Relaxed point defects in Mg2CuAlSe4 (Pmn21)

Each is one defect in a periodic cell, named by the atoms that it adds and removes. Nearby atoms may have rearranged, and its site needn't be the most stable one. Unless it was free, the lattice is the bulk crystal's, which may come from another functional.

One Se vacancy (Al6Cu6Mg12Se23, charge +2), loosely relaxed in r2SCAN:
47
Lattice="0 7.0465 -6.6775 8.1409 0 -6.6775 -8.1409 -7.0465 -6.6775" pbc="T T T"
Se -0.104 -1.006 -17.644
Al -0.772 0.891 -16.49
Se 0.019 -6.013 -14.293
Se -0.028 1.15 -14.312
Se -3.911 0.991 -14.218
Se -2.03 -2.317 -14.132
Se 2.026 -2.235 -14.093
Se 6.057 4.701 -14.022
Mg -2.036 -4.788 -13.475
Al -4.045 -1.24 -13.389
Cu -0.045 -1.103 -13.373
Mg 2.086 2.278 -13.399
Mg -2.013 2.389 -13.271
Se 4.129 -1.251 -11.016
Se -4.096 -1.129 -10.999
Se -2.133 -4.635 -10.88
Se -0.026 -0.953 -10.94
Se 4.067 5.93 -10.888
Se 2.055 2.242 -10.811
Se 6.067 2.168 -10.759
Se -1.958 2.404 -10.738
Cu -4.006 -5.909 -9.965
Mg -2.018 -2.21 -9.973
Mg -6.18 -2.119 -9.974
Cu 4.008 0.956 -10.018
Al -0.001 1.268 -10.041
Mg 6.077 4.612 -10.04
Mg 2.035 4.693 -9.974
Cu -3.464 0.824 -9.877
Mg 2.086 -1.287 -9.632
Mg -5.987 -4.724 -7.824
Se -4.054 1 -7.602
Se 4.04 0.957 -7.573
Se 0.068 1.13 -7.636
Se -2.024 -2.257 -7.434
Se 2.063 -2.306 -7.35
Se 2.07 4.726 -7.386
Al -4.056 -1.214 -6.721
Cu 0.015 -1.104 -6.674
Mg -2.02 2.222 -6.656
Cu -0.018 5.815 -6.741
Al 4.074 -1.226 -6.59
Mg 2.084 2.286 -6.582
Se 0.039 -1.065 -4.243
Se 1.97 2.342 -3.934
Al -0.065 1.114 -3.329
Mg -1.974 -2.224 -3.209

One Se vacancy (Al6Cu6Mg12Se23, charge -2), loosely relaxed in r2SCAN:
47
Lattice="0 7.0465 -6.6775 8.1409 0 -6.6775 -8.1409 -7.0465 -6.6775" pbc="T T T"
Se 0.052 -1.118 -17.579
Se 2.082 2.091 -17.488
Al 0.018 1.133 -16.701
Se 0.005 -5.908 -14.344
Se -4.064 0.992 -14.256
Se 4.068 1.03 -14.275
Se 0.001 1.119 -14.324
Se 6.068 4.793 -14.158
Se -2.093 -2.329 -14.148
Se 2.087 -2.295 -14.114
Mg -2.061 -4.744 -13.363
Al -4.035 -1.235 -13.353
Mg -2.021 2.333 -13.378
Mg 2.022 2.326 -13.374
Cu 0.03 -0.903 -11.266
Se -3.84 -1.265 -10.962
Se 3.838 -1.097 -11.001
Se 4.078 5.902 -11.035
Se 6.137 2.273 -10.851
Se -2.042 -4.912 -10.804
Se 2.074 2.449 -10.798
Se -2.144 2.477 -10.808
Al -0.055 1.211 -10.368
Mg 1.637 -2.473 -10.143
Mg -1.553 -2.441 -10.09
Cu -3.98 1.02 -10.05
Cu 4.048 1.176 -10.091
Cu -4.103 -5.991 -10.017
Mg -5.973 -2.308 -9.99
Mg 6.112 4.718 -10.014
Mg 2.011 4.832 -10.014
Se 0.002 1.176 -7.816
Se 4.056 1.037 -7.625
Se 2.047 -2.266 -7.523
Se -2.029 -2.241 -7.482
Se 2.037 4.796 -7.425
Al 4.033 -1.191 -6.758
Cu 0.016 -1.028 -6.772
Mg -2.01 2.292 -6.781
Mg 1.995 2.298 -6.758
Mg -6.071 -4.732 -6.686
Al -4.071 -1.207 -6.718
Cu -0.023 5.926 -6.672
Se -0.044 -0.994 -4.286
Se 2.029 2.273 -4.145
Mg -2.181 -2.159 -3.397
Al 0.006 1.213 -3.391

One Se vacancy (Al6Cu6Mg12Se23, charge +1, atomic moments summing to 0.4 μB), loosely relaxed in r2SCAN:
47
Lattice="0 7.0465 -6.6775 8.1409 0 -6.6775 -8.1409 -7.0465 -6.6775" pbc="T T T"
Se -0.044 -1.025 -17.681
Al -1.275 0.541 -16.29
Se 0.006 1.222 -14.361
Se -2.008 -2.29 -14.12
Se 2.007 -2.191 -14.128
Se -3.967 1.046 -14.138
Se 6.068 4.711 -14.054
Mg -2.037 -4.765 -13.436
Al -4.022 -1.217 -13.382
Cu -0.053 -0.977 -13.377
Mg 2.073 2.264 -13.399
Mg -1.955 2.374 -13.289
Se 4.099 -1.274 -11.033
Se -4.066 -1.119 -10.99
Se -2.084 -4.65 -10.911
Se -0.029 -0.947 -10.928
Se 4.06 5.897 -10.909
Se 2.06 2.227 -10.804
Se 6.07 2.192 -10.76
Se -1.958 2.418 -10.743
Mg -2.008 -2.289 -10.008
Mg -6.178 -2.134 -10.027
Cu 4.039 0.942 -10.03
Al -0.013 1.27 -10.048
Mg 2.038 4.683 -9.986
Mg 6.147 4.668 -10.047
Cu -3.891 -5.96 -9.9
Cu -3.452 0.837 -9.858
Mg 2.081 -1.185 -9.596
Mg -6.042 -4.689 -7.787
Se -4.028 1.014 -7.584
Se 4.047 0.951 -7.584
Se 8.128 1.027 -7.647
Se 0.086 1.139 -7.633
Se -2.031 -2.257 -7.452
Se 2.075 -2.309 -7.366
Se 2.105 4.725 -7.406
Al -4.063 -1.217 -6.745
Cu 0.016 -1.113 -6.691
Mg -2 2.247 -6.656
Cu 0.014 5.807 -6.726
Al 4.08 -1.235 -6.6
Mg 2.11 2.298 -6.569
Se 0.038 -1.064 -4.253
Se 2.011 2.304 -3.927
Al -0.054 1.128 -3.352
Mg -1.988 -2.207 -3.233

One Se vacancy (Al6Cu6Mg12Se23, charge -1, atomic moments summing to 0.4 μB), loosely relaxed in r2SCAN:
47
Lattice="0 7.0465 -6.6775 8.1409 0 -6.6775 -8.1409 -7.0465 -6.6775" pbc="T T T"
Se 0.026 -1.085 -17.549
Se 2.018 2.211 -17.401
Al 0.012 1.132 -16.623
Se -0.008 -5.922 -14.314
Se 4.081 1.036 -14.278
Se -4.098 1 -14.244
Se -0.002 1.02 -14.203
Se 6.086 4.763 -14.142
Se -2.03 -2.273 -14.007
Se 2.004 -2.251 -13.959
Mg -2.044 2.348 -13.44
Mg 2.038 2.349 -13.425
Mg -2.057 -4.752 -13.3
Al -4.075 -1.225 -13.331
Cu 0.046 -0.844 -11.923
Se 3.977 -1.121 -10.986
Se 4.074 5.905 -11.007
Se -3.966 -1.221 -10.93
Se -2.074 2.345 -10.862
Se 2.052 2.336 -10.846
Se 6.15 2.291 -10.82
Se -1.995 -4.806 -10.715
Al -0.02 1.076 -10.39
Mg 1.705 -2.265 -10.254
Mg -1.624 -2.226 -10.236
Cu -4.028 1.068 -10.051
Cu 4.087 1.152 -10.066
Cu -4.087 -5.935 -10.023
Mg 2.006 4.761 -10.035
Mg -6.064 -2.313 -9.895
Mg 6.113 4.735 -9.936
Se 0 1.087 -7.865
Se -2.049 -2.242 -7.566
Se 2.049 -2.25 -7.572
Se 4.076 1.035 -7.6
Se 2.042 4.759 -7.439
Cu 0.001 -1.098 -6.755
Mg -1.988 2.265 -6.764
Mg 1.986 2.258 -6.754
Al -4.054 -1.189 -6.712
Al 4.051 -1.204 -6.746
Cu -0.011 5.916 -6.653
Mg -6.102 -4.755 -6.622
Se -0.029 -1.019 -4.288
Se 2.004 2.286 -4.127
Mg -2.09 -2.278 -3.374
Al 0.004 1.19 -3.363

One Cu vacancy (Al6Cu5Mg12Se24, charge -1), relaxed in r2SCAN:
47
Lattice="0 7.0465 -6.6775 8.1409 0 -6.6775 -8.1409 -7.0465 -6.6775" pbc="T T T"
Se -0.002 -1.023 -17.576
Al 0.007 1.212 -16.668
Se 0 -5.904 -14.299
Se -0.001 1.088 -14.319
Se -4.075 1.024 -14.243
Se 4.083 1.029 -14.248
Se -2.119 -2.302 -14.108
Se 2.106 -2.285 -14.098
Se 6.075 4.768 -14.111
Mg -2.064 -4.716 -13.356
Al -4.08 -1.214 -13.382
Mg -2.004 2.283 -13.38
Mg 2.005 2.27 -13.377
Se -4.078 -1.133 -10.978
Se 4.091 -1.129 -10.981
Se 4.073 5.922 -10.975
Se 0.005 -1.012 -10.948
Se -2.013 -4.758 -10.771
Se 2.017 -4.752 -10.77
Se -2 2.273 -10.774
Se 2.013 2.282 -10.773
Se 6.139 2.288 -10.765
Cu -4.063 -5.914 -10.006
Mg -6.104 -2.284 -9.958
Mg -1.986 -2.271 -10.03
Mg 1.999 -2.269 -10.038
Cu -4.068 1.127 -10.021
Al 0.008 1.144 -10.026
Cu 4.076 1.129 -10.026
Mg 2.037 4.736 -10.004
Mg 6.116 4.757 -9.965
Se 4.058 1.027 -7.576
Se 0.006 1.138 -7.618
Se -2.014 -2.279 -7.435
Se 2.066 -2.294 -7.438
Se 2.01 4.782 -7.426
Mg -6.076 -4.706 -6.679
Al -4.054 -1.22 -6.717
Al 4.059 -1.193 -6.693
Cu 0.021 -1.121 -6.673
Mg -2.048 2.305 -6.668
Mg 2.043 2.322 -6.667
Cu -0.029 5.94 -6.651
Se 0.007 -1.03 -4.224
Se 2.014 2.291 -4.085
Mg -2.024 -2.319 -3.341
Al 0.009 1.194 -3.338

One Mg vacancy (Al6Cu6Mg11Se24, charge -2), relaxed in r2SCAN:
47
Lattice="0 7.0465 -6.6775 8.1409 0 -6.6775 -8.1409 -7.0465 -6.6775" pbc="T T T"
Se 0.018 -1.041 -17.579
Al 0.06 1.208 -16.697
Se -0.058 1.14 -14.286
Se -4.22 1.045 -14.199
Se 4.08 1.054 -14.236
Se -2.059 -2.296 -14.088
Se 2.072 -2.344 -14.065
Se 6.095 4.776 -14.12
Mg -1.92 -4.788 -13.366
Al -4.066 -1.132 -13.39
Cu 0.077 -1.14 -13.389
Mg -2.19 2.262 -13.405
Mg 2.012 2.306 -13.406
Se -4.073 -1.149 -10.967
Se 4.061 -1.115 -10.974
Se 4.082 5.906 -10.977
Se -0.005 -1.038 -10.911
Se -2.011 -4.804 -10.767
Se 1.99 -4.785 -10.817
Se -2.03 2.263 -10.782
Se 2.002 2.286 -10.794
Se 6.142 2.286 -10.759
Mg 2.027 -2.391 -10.071
Mg -2.038 -2.338 -10.024
Cu -4.154 1.134 -10.023
Cu 4.077 1.138 -10.014
Al -0.012 1.184 -10.047
Mg 2.027 4.753 -10.003
Mg 6.144 4.757 -9.975
Cu -4.057 -5.939 -9.91
Mg -6.104 -2.312 -9.915
Se -7.997 -5.85 -7.608
Se 4.099 1.041 -7.563
Se 0.012 1.146 -7.64
Se 2.06 -2.258 -7.453
Se -2.072 -2.274 -7.432
Se 2.063 4.751 -7.438
Al -4.145 -1.201 -6.724
Al 4.076 -1.187 -6.697
Cu -0.016 -1.117 -6.682
Mg -2.04 2.314 -6.655
Mg 2.069 2.315 -6.652
Cu 0.005 6.017 -6.707
Se -0.008 -1.029 -4.233
Se 2.012 2.272 -4.102
Mg -2.041 -2.316 -3.36
Al 0.016 1.186 -3.255

One Mg vacancy (Al6Cu6Mg11Se24, charge -1, atomic moments summing to 0.8 μB), relaxed in r2SCAN:
47
Lattice="0 7.0465 -6.6775 8.1409 0 -6.6775 -8.1409 -7.0465 -6.6775" pbc="T T T"
Se 0.013 -1.044 -17.583
Al 0.058 1.204 -16.702
Se -0.056 1.136 -14.288
Se -4.224 1.046 -14.211
Se 4.073 1.048 -14.24
Se -2.052 -2.283 -14.09
Se 2.043 -2.316 -14.07
Se 6.101 4.791 -14.124
Mg -1.918 -4.776 -13.357
Al -4.067 -1.134 -13.387
Cu 0.071 -1.124 -13.394
Mg -2.194 2.264 -13.383
Mg 2.017 2.311 -13.391
Se -4.081 -1.136 -10.968
Se 4.057 -1.112 -10.971
Se 4.081 5.909 -10.977
Se -0.01 -1.04 -10.908
Se -2.014 -4.801 -10.755
Se 1.994 -4.789 -10.822
Se -2.028 2.258 -10.772
Se 2.007 2.28 -10.79
Se 6.143 2.281 -10.759
Mg 2.026 -2.387 -10.063
Mg -2.045 -2.324 -10.012
Cu -4.152 1.144 -10.017
Cu 4.079 1.138 -10.013
Al -0.003 1.184 -10.04
Mg 2.025 4.744 -10.01
Mg 6.134 4.749 -9.984
Cu -4.052 -5.938 -9.914
Mg -6.107 -2.318 -9.935
Se -7.992 -5.877 -7.611
Se 0.013 1.138 -7.638
Se 4.115 1.053 -7.566
Se 2.065 -2.258 -7.452
Se -2.074 -2.281 -7.424
Se 2.067 4.747 -7.437
Al -4.134 -1.207 -6.707
Al 4.074 -1.173 -6.697
Cu -0.013 -1.12 -6.685
Mg -2.035 2.311 -6.659
Mg 2.071 2.302 -6.655
Cu 0.008 5.999 -6.708
Se -0.007 -1.036 -4.239
Se 2.017 2.27 -4.097
Mg -2.042 -2.313 -3.369
Al 0.012 1.175 -3.279

One Al vacancy (Al5Cu6Mg12Se24, charge -3), relaxed in r2SCAN:
47
Lattice="0 7.0465 -6.6775 8.1409 0 -6.6775 -8.1409 -7.0465 -6.6775" pbc="T T T"
Se 0.002 -1.007 -17.609
Se 0.003 -5.928 -14.29
Se -4.09 1.028 -14.261
Se 4.075 1.042 -14.254
Se -0.002 1.13 -14.338
Se 6.055 4.755 -14.155
Se -2.045 -2.28 -14.112
Se 2.056 -2.276 -14.132
Al -4.037 -1.174 -13.355
Mg -1.964 2.227 -13.393
Mg 1.938 2.243 -13.391
Cu 0.004 -0.993 -13.301
Mg -2.032 -4.719 -13.211
Se -4.059 -1.094 -10.965
Se 4.068 -1.089 -10.98
Se 4.08 5.911 -10.969
Se -2.036 -4.783 -10.757
Se 2.044 -4.753 -10.766
Se 0.002 -1.07 -10.838
Se -1.967 2.27 -10.773
Se 2.032 2.281 -10.766
Se 6.116 2.29 -10.763
Mg -2.073 -2.432 -10.058
Mg 2.059 -2.415 -10.058
Mg -6.201 -2.23 -10.076
Cu -4.099 1.227 -10.072
Cu -4.038 -5.838 -10.049
Cu 4.085 1.145 -9.997
Al 0.025 1.162 -10.044
Mg 2.047 4.744 -10.025
Mg 6.238 4.812 -10.039
Se 4.087 1.031 -7.561
Se 0.016 1.151 -7.622
Se 2.096 4.754 -7.459
Se -2.074 -2.285 -7.423
Se 2.06 -2.275 -7.427
Al -4.091 -1.19 -6.715
Al 4.059 -1.196 -6.679
Cu -0.014 -1.121 -6.677
Mg -2.058 2.306 -6.668
Mg -6.07 -4.725 -6.55
Mg 2.07 2.317 -6.644
Cu 0.007 5.839 -6.598
Se -0.008 -1.022 -4.216
Se 1.988 2.28 -4.082
Mg -2.055 -2.325 -3.377
Al -0.009 1.217 -3.308

One Al vacancy (Al5Cu6Mg12Se24, charge -2, atomic moments summing to 0.8 μB), relaxed in r2SCAN:
47
Lattice="0 7.0465 -6.6775 8.1409 0 -6.6775 -8.1409 -7.0465 -6.6775" pbc="T T T"
Se 0.014 -1.01 -17.624
Se 0.013 1.132 -14.354
Se -0.01 -5.931 -14.304
Se -4.083 1.035 -14.26
Se 4.08 1.034 -14.249
Se -2.04 -2.281 -14.102
Se 2.059 -2.292 -14.117
Se 6.062 4.758 -14.142
Al -4.04 -1.172 -13.359
Mg -1.963 2.243 -13.409
Mg 1.957 2.246 -13.372
Cu 0.011 -0.997 -13.325
Mg -2.046 -4.74 -13.212
Se -4.052 -1.101 -10.965
Se 4.047 -1.111 -10.974
Se 4.072 5.925 -10.972
Se -0.009 -1.055 -10.868
Se 2.072 -4.777 -10.757
Se -1.979 2.276 -10.784
Se 2.023 2.28 -10.76
Se 6.109 2.303 -10.755
Se -2.009 -4.793 -10.745
Cu -4.024 -5.824 -10.057
Mg -6.18 -2.235 -10.058
Cu -4.079 1.217 -10.07
Mg -2.071 -2.431 -10.047
Mg 2.025 -2.404 -10.032
Cu 4.082 1.132 -10.012
Al 0.017 1.171 -10.033
Mg 2.041 4.748 -10.021
Mg 6.213 4.83 -10.029
Se 4.08 1.033 -7.572
Se 0.011 1.144 -7.624
Se -2.065 -2.282 -7.425
Se 2.06 -2.284 -7.421
Se 2.091 4.759 -7.448
Al -4.081 -1.197 -6.706
Al 4.059 -1.189 -6.682
Cu -0.008 -1.123 -6.68
Mg -2.053 2.304 -6.658
Mg -6.09 -4.756 -6.575
Mg 2.064 2.312 -6.647
Cu -0.002 5.869 -6.603
Se -0.01 -1.021 -4.223
Se 1.989 2.29 -4.079
Mg -2.051 -2.312 -3.368
Al -0.014 1.215 -3.326

One interstitial Se atom (Al6Cu6Mg12Se25, charge -2), loosely relaxed in r2SCAN:
49
Lattice="0 7.0465 -6.6775 8.1409 0 -6.6775 -8.1409 -7.0465 -6.6775" pbc="T T T"
Se 0.048 -0.959 -17.602
Se 2.535 1.956 -17.208
Al 0.025 1.401 -16.88
Se 0.02 1.222 -14.411
Se -0.045 -5.926 -14.335
Se -2.071 -2.222 -14.149
Se 2.106 -2.232 -14.107
Se -4.23 1.025 -14.1
Se 6.055 4.805 -14.127
Mg -2.068 2.263 -13.408
Mg 2.072 2.343 -13.432
Al -4.057 -1.195 -13.309
Cu 0.014 -0.974 -13.285
Mg -1.993 -4.698 -13.049
Se -0.015 -3.669 -11.641
Se 3.987 -1.102 -10.961
Se 3.975 5.783 -11.041
Se -3.896 -1.312 -10.929
Se 0.01 -0.736 -10.84
Se -1.937 2.395 -10.794
Se 2.079 2.41 -10.806
Se 6.083 2.356 -10.736
Se -2.495 -5.18 -10.504
Mg 1.921 -2.517 -10.244
Mg -1.854 -2.618 -10.132
Mg -6.071 -2.238 -9.99
Cu 4.043 1.167 -9.988
Al 0.075 1.402 -10.003
Mg 1.941 4.812 -9.952
Mg 6.13 4.871 -10.026
Cu -3.629 0.879 -9.886
Cu -4.481 -6.224 -9.82
Se 2.034 -2.247 -7.578
Se 0.043 1.217 -7.597
Se -2.027 -2.311 -7.483
Se -3.951 1.035 -7.477
Se 4.122 1.089 -7.542
Se 2.056 4.756 -7.382
Al 4.008 -1.162 -6.755
Cu 0.002 -1.109 -6.757
Al -4.014 -1.198 -6.684
Cu -0.01 5.948 -6.676
Mg 2.092 2.309 -6.603
Mg -1.99 2.374 -6.616
Mg -6.212 -4.71 -6.377
Se -0.058 -0.985 -4.285
Se 1.923 2.306 -4.043
Mg -2.095 -2.233 -3.351
Al -0.075 1.218 -3.336

One interstitial Se atom (Al6Cu6Mg12Se25, charge -1, atomic moments summing to 0.7 μB), loosely relaxed in r2SCAN:
49
Lattice="0 7.0465 -6.6775 8.1409 0 -6.6775 -8.1409 -7.0465 -6.6775" pbc="T T T"
Se 0.023 -0.974 -17.599
Se 2.546 1.995 -17.261
Al 0.02 1.318 -16.815
Se 0.019 1.199 -14.39
Se -0.038 -5.93 -14.338
Se 4.153 1.028 -14.18
Se 2.083 -2.256 -14.081
Se -2.048 -2.245 -14.112
Se -4.173 1.026 -14.139
Se 6.057 4.802 -14.119
Mg -2.048 2.296 -13.401
Mg 2.063 2.348 -13.414
Al -4.05 -1.2 -13.321
Cu 0.018 -1.003 -13.29
Mg -2.016 -4.732 -13.128
Se -0.021 -3.798 -11.515
Se 4.008 -1.104 -10.963
Se 4.006 5.837 -11.012
Se -3.945 -1.265 -10.928
Se 0.027 -0.77 -10.857
Se 6.073 2.336 -10.752
Se -1.91 2.396 -10.801
Se 2.091 2.398 -10.805
Se -2.529 -5.095 -10.555
Mg 1.952 -2.465 -10.181
Mg -1.868 -2.512 -10.095
Mg -6.098 -2.24 -9.967
Cu 4.05 1.153 -9.999
Al 0.094 1.379 -10.006
Mg 1.959 4.804 -9.967
Mg 6.128 4.821 -10.001
Cu -3.622 0.914 -9.898
Cu -4.506 -6.159 -9.849
Se 4.103 1.075 -7.56
Se 0.035 1.212 -7.609
Se -2.026 -2.287 -7.475
Se 2.037 -2.248 -7.545
Se 2.062 4.774 -7.393
Al -4.03 -1.206 -6.679
Al 4.019 -1.162 -6.742
Cu 0.008 -1.094 -6.742
Cu -0.012 5.943 -6.678
Mg 2.083 2.321 -6.63
Mg -2.007 2.362 -6.637
Mg -6.19 -4.737 -6.447
Se -0.042 -0.989 -4.282
Se 1.888 2.336 -4.07
Mg -2.075 -2.227 -3.339
Al -0.086 1.21 -3.345

One interstitial Mg atom (Al6Cu6Mg13Se24, charge +2), relaxed in r2SCAN:
49
Lattice="0 7.0465 -6.6775 8.1409 0 -6.6775 -8.1409 -7.0465 -6.6775" pbc="T T T"
Se 0.003 -1.1 -17.564
Se 2.015 2.214 -17.415
Al 0.01 1.106 -16.707
Se 0.016 -5.965 -14.29
Se 0.088 1.137 -14.252
Se -4.055 1.01 -14.239
Se -2.096 -2.32 -14.103
Se 2.111 -2.286 -14.064
Se 3.984 0.967 -14.148
Se 6.072 4.762 -14.084
Mg 2.032 2.652 -13.502
Cu -0.183 -1.114 -13.383
Mg -2.017 -4.787 -13.347
Al -4.099 -1.203 -13.349
Mg -2.047 2.226 -13.295
Mg 1.996 -0.027 -12.352
Se 4.056 -1.182 -11.054
Se 4.068 5.895 -10.977
Se -4.055 -1.159 -10.942
Se 0.023 -1.027 -10.893
Se 1.972 2.21 -10.872
Se -2.006 -4.878 -10.764
Se 6.123 2.236 -10.745
Se -2.096 2.255 -10.72
Mg -2.046 -2.437 -10.098
Cu -4.086 -5.969 -9.994
Mg -6.108 -2.351 -10.019
Mg 2.051 -2.414 -9.995
Cu 4.08 1.081 -10.046
Al -0.083 1.227 -9.964
Mg 6.099 4.701 -10.013
Mg 2.033 4.774 -9.998
Cu -4.115 1.062 -9.926
Se 4.076 1.081 -7.614
Se -0.029 1.179 -7.605
Se -1.89 -2.381 -7.509
Se 2.053 -2.04 -7.495
Se 2.049 4.747 -7.433
Al -3.865 -1.354 -6.81
Al 4.12 -1.104 -6.684
Cu 0.006 5.892 -6.653
Mg -6.093 -4.808 -6.648
Cu -0.03 -1.037 -6.638
Mg -2.079 2.318 -6.619
Mg 2.056 2.307 -6.628
Se -0.024 -1.067 -4.231
Se 2.021 2.236 -4.059
Mg -2.002 -2.328 -3.27
Al 0.005 1.157 -3.326

One interstitial Mg atom (Al6Cu6Mg13Se24, charge +1, atomic moments summing to 0.4 μB), loosely relaxed in r2SCAN:
49
Lattice="0 7.0465 -6.6775 8.1409 0 -6.6775 -8.1409 -7.0465 -6.6775" pbc="T T T"
Se -0.022 -1.073 -17.602
Se 1.992 2.201 -17.464
Al -0.051 1.14 -16.737
Se 0.013 -5.926 -14.306
Se -4.072 1.015 -14.26
Se 0.04 1.113 -14.335
Se -2.105 -2.316 -14.13
Se 2.107 -2.265 -14.095
Se 6.091 4.764 -14.092
Mg -2.062 -4.784 -13.404
Cu -0.166 -1.13 -13.377
Mg -2.027 2.236 -13.37
Mg 2.113 2.375 -13.428
Al -4.087 -1.188 -13.349
Mg 1.962 -0.113 -12.126
Se 4.079 -1.204 -11.001
Se -4.066 -1.136 -10.954
Se 4.054 5.912 -10.961
Se -2.048 -4.823 -10.836
Se -0.026 -1.059 -10.823
Se 6.093 2.248 -10.761
Se -2.017 2.272 -10.792
Se 1.965 2.314 -10.724
Cu -4.088 -5.931 -10.017
Mg -2.099 -2.419 -10.023
Mg -6.13 -2.307 -10.028
Cu -4.054 1.108 -10.04
Cu 4.038 1.101 -10.033
Mg 6.093 4.719 -10.034
Mg 2.046 -2.465 -9.933
Al -0.054 1.24 -9.927
Mg 2.013 4.804 -9.943
Se -3.978 1.02 -7.631
Se 4.048 1.002 -7.605
Se 0.021 1.112 -7.567
Se -1.948 -2.353 -7.46
Se 2.072 -2.237 -7.42
Se 2.052 4.771 -7.393
Al -3.919 -1.227 -6.798
Mg -6.086 -4.761 -6.68
Al 4.093 -1.183 -6.668
Mg 2.073 2.313 -6.653
Cu 0.001 5.918 -6.671
Cu 0.024 -1.114 -6.634
Mg -2.013 2.319 -6.647
Se -0.013 -1.028 -4.225
Se 1.997 2.273 -4.077
Mg -1.966 -2.345 -3.285
Al -0.013 1.192 -3.339

One interstitial Al atom (Al7Cu6Mg12Se24, charge +3), relaxed in r2SCAN:
49
Lattice="0 7.0465 -6.6775 8.1409 0 -6.6775 -8.1409 -7.0465 -6.6775" pbc="T T T"
Se -0.055 -1.082 -17.669
Al 0.056 1.052 -16.709
Se 0.015 1.025 -14.348
Se 3.995 1.01 -14.288
Se -2.11 -2.337 -14.085
Se 2.01 -2.248 -14.132
Se 5.977 4.698 -14.127
Se -4.223 0.997 -13.788
Al -4.171 -1.406 -13.413
Cu -0.075 -1.202 -13.394
Mg 1.963 2.362 -13.389
Mg -2.18 -4.808 -13.339
Al -4.022 1.153 -11.305
Se -1.903 2.362 -11.135
Se -4.113 -1.222 -10.967
Se 0.035 -1.056 -10.989
Se 4.065 -1.099 -11.007
Se 4.049 5.899 -10.948
Se 2.031 -4.738 -10.822
Se 2.045 2.277 -10.817
Se 6.077 2.253 -10.657
Cu -4.079 -5.846 -10.618
Se -1.96 -4.744 -10.646
Al 0.094 1.141 -10.135
Mg -6.255 -2.341 -9.982
Mg -1.943 -2.213 -9.991
Mg 2.073 -2.218 -9.974
Cu 4.03 1.099 -9.961
Mg 1.98 4.734 -10.04
Mg 6.084 4.718 -9.99
Cu -2.361 1.421 -9.052
Mg -2.134 -4.752 -7.725
Se -0.211 1.102 -7.734
Se 8.002 1.041 -7.599
Se -2.075 -2.25 -7.456
Se 3.927 1.008 -7.54
Se 1.938 4.698 -7.463
Se 1.972 -2.254 -7.435
Mg -6.378 -4.642 -6.756
Al -4.1 -1.222 -6.704
Al 3.999 -1.211 -6.674
Cu -0.034 -1.09 -6.676
Mg 1.877 2.254 -6.673
Cu -0.115 5.825 -6.742
Mg -2.185 2.328 -6.469
Se -0.031 -1.041 -4.262
Se 1.939 2.273 -4.077
Mg -2.062 -2.239 -3.33
Al -0.055 1.136 -3.311

One interstitial Al atom (Al7Cu6Mg12Se24, charge +2, atomic moments summing to 0.6 μB), relaxed in r2SCAN:
49
Lattice="0 7.0465 -6.6775 8.1409 0 -6.6775 -8.1409 -7.0465 -6.6775" pbc="T T T"
Se -0.14 -1.067 -17.66
Al -0.2 1.102 -16.739
Se -0.01 1.078 -14.374
Se 4.093 1.034 -14.205
Se -2.085 -2.314 -14.13
Se 2.006 -2.177 -14.128
Se 6.007 4.711 -14.089
Se -4.14 1.046 -13.744
Al -4.164 -1.391 -13.467
Mg -1.942 2.387 -13.462
Mg -2.115 -4.797 -13.373
Mg 2.009 2.297 -13.384
Cu -0.092 -1.117 -13.346
Al -4.415 1.026 -11.235
Se -4.232 -1.398 -11.054
Se 1.669 -4.715 -10.972
Se 4.063 -1.244 -11.01
Se -0.03 -1.011 -10.936
Se -1.459 2.605 -10.922
Se 3.997 5.87 -10.939
Se -2.137 -4.749 -10.768
Se 2.241 2.169 -10.826
Se 6.106 2.218 -10.748
Cu -4.174 -5.904 -10.509
Mg 1.951 4.62 -10.102
Mg -6.343 -2.312 -9.966
Mg -2.022 -2.277 -10.032
Mg 1.993 -2.286 -10.01
Cu 4.175 0.947 -9.978
Al 0.241 1.179 -10.035
Mg 6.034 4.665 -10.031
Cu -2.982 1.635 -9.489
Se 8.039 1.025 -7.666
Se 0 1.114 -7.667
Se 4.014 0.971 -7.563
Se 2.016 -2.318 -7.456
Se -2.048 -2.234 -7.497
Se 1.951 4.704 -7.524
Mg -6.345 -4.618 -6.899
Al -4.054 -1.227 -6.714
Al 4.011 -1.232 -6.663
Cu 0.009 -1.112 -6.729
Mg 2.014 2.272 -6.651
Cu -0.074 5.831 -6.73
Mg -2.002 2.285 -6.602
Se 0.033 -1.003 -4.311
Se 1.936 2.318 -4.057
Al -0.029 1.151 -3.368
Mg -1.968 -2.104 -3.256

Se in place of one Cu atom (Al6Cu5Mg12Se25, charge +1), relaxed in r2SCAN:
48
Lattice="0 7.0465 -6.6775 8.1409 0 -6.6775 -8.1409 -7.0465 -6.6775" pbc="T T T"
Se -0.012 -0.964 -17.588
Al 0.003 1.265 -16.674
Se 0.017 -5.904 -14.347
Se -4.047 1.034 -14.273
Se -0.002 1.271 -14.341
Se -2.294 -2.434 -14.179
Se 4.078 1.084 -14.249
Se 6.09 4.801 -14.125
Mg -2.036 2.344 -13.369
Mg 2.031 2.342 -13.369
Mg -2.048 -4.863 -13.328
Al -4.174 -1.134 -13.349
Se -0.007 -1.903 -13.018
Se -4.065 -1.079 -10.97
Se 4.055 5.944 -10.978
Se 4.071 -1.076 -10.947
Se -2.044 -4.789 -10.785
Se 2.047 -4.786 -10.789
Se -2.019 2.304 -10.788
Se 2.035 2.291 -10.79
Se 6.138 2.301 -10.792
Se -0.009 -1.102 -10.649
Mg -6.143 -2.262 -10.115
Mg 6.121 4.773 -10.117
Cu -4.097 -5.913 -10.027
Mg -2.16 -2.405 -9.951
Mg 2.153 -2.398 -9.95
Cu -4.044 1.159 -9.993
Cu 4.1 1.176 -10.013
Al 0.009 1.308 -10.041
Mg 2.015 4.766 -10.038
Se 0.008 1.163 -7.661
Se 4.05 1.028 -7.593
Se -5.832 -2.388 -7.505
Se 2.076 -2.256 -7.418
Se -2.034 -2.228 -7.411
Se 2.008 4.797 -7.446
Mg -6.083 -4.812 -6.657
Al 4.075 -1.172 -6.692
Cu 0.036 -1.08 -6.726
Mg -2.033 2.35 -6.688
Mg 2.059 2.328 -6.684
Cu -0.032 5.962 -6.675
Al -3.97 -1.086 -6.639
Se 0.004 -1.001 -4.283
Se 2.017 2.312 -4.109
Al 0.01 1.211 -3.385
Mg -2.003 -2.265 -3.347
